Relaxed structures: Fm-3m TbAs(100) on Fm-3m CaS(100)

5 cells of TbAs(100) on 5 of CaS(100), with [03-1] along [01-3]; the film is strained by −2.4% and −2.4% in the plane and +0.8% along its normal. The learned potential PET-MAD placed the film on the substrate, for up to three pairs of terminations. DFT then relaxed up to 6 Å on each side of the interface, with the rest of the substrate held and the rest of the film rigid, and the same atoms of each slab alone.

The interface (20 As, 35 Ca, 35 S and 20 Tb atoms), relaxed in r2SCAN+rVV10:
110
Lattice="4.0193 8.0386 0 -8.0386 4.0193 0 0 0 43.2" pbc="T T F"
S -2.006 2.008 7.003
S -6.026 6.027 7.003
S -2.006 6.027 7.003
S 2.013 6.027 7.003
S -2.006 10.046 7.003
Ca -4.016 4.017 7.084
Ca 0.003 4.017 7.084
Ca -4.016 8.036 7.084
Ca 0.003 8.036 7.084
Ca -4.016 12.055 7.084
Ca -2.007 2.009 9.843
Ca -6.027 6.028 9.843
Ca -2.007 6.028 9.843
Ca 2.012 6.028 9.843
Ca -2.007 10.047 9.843
S 0 -0.001 9.877
S -4.019 4.019 9.877
S 0 4.019 9.877
S -4.019 8.038 9.877
S 0 8.038 9.877
Ca 0 0 12.7
S -2.01 2.01 12.7
Ca -4.019 4.019 12.7
Ca 0 4.019 12.7
S -6.029 6.029 12.7
S -2.01 6.029 12.7
S 2.01 6.029 12.7
Ca -4.019 8.039 12.7
Ca 0 8.039 12.7
S -2.01 10.048 12.7
S 0 0 15.542
Ca -2.01 2.01 15.542
S -4.019 4.019 15.542
S 0 4.019 15.542
Ca -6.029 6.029 15.542
Ca -2.01 6.029 15.542
Ca 2.01 6.029 15.542
S -4.019 8.039 15.542
S 0 8.039 15.542
Ca -2.01 10.048 15.542
Ca 0 0 18.384
S -2.01 2.01 18.384
Ca -4.019 4.019 18.384
Ca 0 4.019 18.384
S -6.029 6.029 18.384
S -2.01 6.029 18.384
S 2.01 6.029 18.384
Ca -4.019 8.039 18.384
Ca 0 8.039 18.384
S -2.01 10.048 18.384
Ca -1.99 2.019 21.227
S -4.044 4.006 21.221
S 0.004 4.016 21.196
Ca -2 6.006 21.226
Ca 1.985 6.022 21.231
Ca -6.035 6.051 21.233
S -4 8.055 21.223
S -0.013 8.059 21.219
Ca -2.006 10.045 21.217
S -4.003 12.036 21.225
S -1.954 2.005 24.022
Ca -4.063 4.048 24.008
S -2.014 5.966 24.011
S 1.943 6.043 24.038
S -6.012 6.089 24.048
Ca -3.973 8.015 24.003
Ca 3.994 7.99 23.999
Ca 0.029 8.079 24.011
Ca 0 4.011 24.096
S -2.004 10.035 24.248
Tb -1.964 9.933 27.239
As 0.047 3.899 27.33
As -5.553 4.685 27.333
As -2.384 7.134 27.338
As 0.836 9.499 27.335
As -4.754 10.348 27.336
Tb -0.374 1.1 27.535
Tb -2.747 4.319 27.519
Tb 0.477 6.695 27.495
Tb -5.192 7.488 27.509
As -0.353 1.087 30.339
Tb 0.052 3.9 30.313
As -2.758 4.3 30.335
Tb -5.576 4.675 30.297
As 0.456 6.705 30.33
Tb -2.358 7.136 30.295
As -5.178 7.51 30.333
Tb 0.828 9.522 30.296
As -1.959 9.926 30.312
Tb -4.75 10.323 30.296
As 0.051 3.897 33.22
As -5.576 4.701 33.22
As -2.361 7.112 33.22
As 0.855 9.524 33.22
As -4.772 10.328 33.22
Tb -0.351 1.082 33.251
Tb -2.763 4.298 33.251
Tb 0.453 6.709 33.251
Tb -5.174 7.513 33.251
Tb -1.959 9.925 33.251
Tb 0.049 3.898 36.06
Tb -5.578 4.702 36.06
Tb -2.362 7.113 36.06
Tb 0.853 9.525 36.06
Tb -4.774 10.329 36.06
As -0.351 1.084 36.215
As -2.763 4.3 36.215
As 0.453 6.711 36.215
As -5.174 7.515 36.215
As -1.959 9.927 36.215

The strained slab of Fm-3m TbAs(100) alone (20 As and 20 Tb atoms), relaxed in r2SCAN+rVV10:
40
Lattice="4.0193 8.0386 0 -8.0386 4.0193 0 0 0 22.4" pbc="T T F"
As 0.053 3.895 6.764
As -5.574 4.699 6.764
As -2.359 7.11 6.764
As 0.857 9.522 6.764
As -4.77 10.326 6.764
Tb -0.351 1.082 6.923
Tb -2.763 4.297 6.923
Tb 0.453 6.709 6.923
Tb -5.174 7.512 6.923
Tb -1.959 9.924 6.923
Tb 0.053 3.893 9.724
Tb -5.574 4.697 9.724
Tb -2.359 7.109 9.724
Tb 0.857 9.52 9.724
Tb -4.77 10.324 9.724
As -0.349 1.081 9.766
As -2.761 4.296 9.766
As 0.455 6.707 9.766
As -5.172 7.511 9.766
As -1.957 9.923 9.766
As 0.053 3.891 12.641
As -5.574 4.695 12.641
As -2.358 7.107 12.641
As 0.857 9.518 12.641
As -4.77 10.322 12.641
Tb -0.349 1.077 12.673
Tb -2.76 4.292 12.673
Tb 0.455 6.704 12.673
Tb -5.172 7.508 12.673
Tb -1.956 9.919 12.673
Tb 0.051 3.892 15.481
Tb -5.576 4.696 15.481
Tb -2.36 7.107 15.481
Tb 0.855 9.519 15.481
Tb -4.772 10.323 15.481
As -0.349 1.079 15.636
As -2.76 4.294 15.636
As 0.455 6.706 15.636
As -5.172 7.509 15.636
As -1.956 9.921 15.636
